Relaxed point defects in NiIr2 (Immm)

Each is one defect in a periodic cell, named by the atoms that it adds and removes. Nearby atoms may have rearranged, and its site needn't be the most stable one. Unless it was free, the lattice is the bulk crystal's, which may come from another functional.

Ta in place of one Ni atom (Ir38Ni18Ta), relaxed in r2SCAN:
57
Lattice="-5.4058 0 7.8487 -6.7572 -5.5307 -3.9243 -1.3514 -9.2178 3.9243" pbc="T T T"
Ir -6.757 -9.229 -1.284
Ir -6.761 -5.532 -1.243
Ni -8.1 -11.077 -0.002
Ni -8.113 -7.385 0.01
Ni -5.407 -7.379 0.01
Ni -5.409 -3.677 0.003
Ni -2.701 -3.687 -0.007
Ta 0 0 0
Ir -6.748 -12.887 1.314
Ir -9.438 -9.254 1.277
Ir -6.749 -9.226 1.304
Ir -4.05 -9.213 1.291
Ir -9.459 -5.531 1.288
Ir -6.767 -5.529 1.349
Ir -4.083 -5.503 1.27
Ir -4.045 -1.855 1.303
Ir -1.362 -1.87 1.321
Ir -8.105 -11.06 2.639
Ir -5.379 -11.036 2.648
Ir -10.798 -7.396 2.608
Ir -8.117 -7.389 2.623
Ir -5.4 -7.373 2.624
Ir -2.712 -7.351 2.605
Ir -5.408 -3.684 2.632
Ir -2.724 -3.725 2.643
Ni -9.469 -12.9 3.931
Ni -9.454 -9.21 3.926
Ni -6.749 -9.21 3.919
Ni -4.05 -9.208 3.934
Ni -9.464 -5.54 3.915
Ni -6.766 -5.538 3.93
Ni -4.061 -5.539 3.922
Ni -4.045 -1.848 3.918
Ir -8.106 -11.064 5.217
Ir -10.79 -11.024 5.206
Ir -10.802 -7.398 5.244
Ir -8.114 -7.375 5.225
Ir -5.398 -7.359 5.226
Ir -2.717 -7.352 5.241
Ir -8.135 -3.712 5.201
Ir -5.41 -3.689 5.21
Ir -12.152 -12.879 6.528
Ir -9.47 -12.894 6.545
Ir -6.747 -9.219 6.5
Ir -6.765 -5.522 6.544
Ir -6.767 -1.861 6.535
Ir -9.431 -9.245 6.579
Ir -4.055 -9.218 6.561
Ir -9.465 -5.536 6.557
Ir -4.076 -5.494 6.571
Ni -8.106 -11.071 7.846
Ni -8.107 -7.37 7.838
Ni -5.402 -7.364 7.839
Ni -10.813 -11.062 7.856
Ni -5.415 -3.671 7.85
Ir -6.753 -9.217 9.092
Ir -6.758 -5.52 9.133

Ta in place of one Ir atom (Ir37Ni19Ta), relaxed in r2SCAN:
57
Lattice="-5.4058 0 7.8487 -6.7572 -5.5307 -3.9243 -1.3514 -9.2178 3.9243" pbc="T T T"
Ir -6.754 -9.202 -1.292
Ta -6.754 -5.528 -1.298
Ni -8.103 -11.057 -0.002
Ni -8.126 -7.388 0.018
Ni -5.383 -7.387 0.016
Ni -5.384 -3.674 0.012
Ni -2.719 -3.711 -0.017
Ir -6.753 -12.895 1.297
Ir -9.46 -9.233 1.301
Ir -6.751 -9.226 1.302
Ir -4.04 -9.221 1.307
Ir -9.452 -5.528 1.299
Ir -6.756 -5.529 1.292
Ir -4.057 -5.53 1.293
Ir -1.345 -1.849 1.303
Ir -8.103 -11.073 2.627
Ir -5.391 -11.06 2.639
Ir -10.802 -7.372 2.622
Ir -8.104 -7.381 2.632
Ir -5.403 -7.379 2.635
Ir -2.698 -7.365 2.623
Ir -5.408 -3.677 2.626
Ir -2.71 -3.686 2.634
Ni -9.481 -12.892 3.94
Ni -9.432 -9.241 3.905
Ni -6.75 -9.222 3.924
Ni -4.039 -9.215 3.94
Ni -9.453 -5.528 3.929
Ni -4.087 -5.512 3.902
Ni -4.05 -1.833 3.925
Ni -6.759 -5.527 3.96
Ir -8.112 -11.064 5.217
Ir -5.397 -11.051 5.231
Ir -10.814 -11.042 5.229
Ir -10.808 -7.375 5.221
Ir -8.11 -7.37 5.222
Ir -5.397 -7.375 5.223
Ir -2.695 -7.369 5.222
Ir -8.102 -3.686 5.226
Ir -5.393 -3.677 5.218
Ir -12.158 -12.896 6.548
Ir -6.783 -9.212 6.548
Ir -9.453 -5.529 6.548
Ir -9.461 -12.896 6.559
Ir -9.449 -9.21 6.558
Ir -4.056 -9.215 6.555
Ir -6.722 -5.527 6.557
Ir -4.055 -5.533 6.559
Ir -6.749 -1.847 6.552
Ni -8.1 -11.06 7.848
Ni -10.783 -11.032 7.835
Ni -8.098 -7.363 7.849
Ni -5.407 -7.375 7.85
Ni -5.403 -3.677 7.851
Ir -6.751 -9.214 9.139
Ir -6.753 -5.522 9.149
Ni -6.748 -9.215 11.74
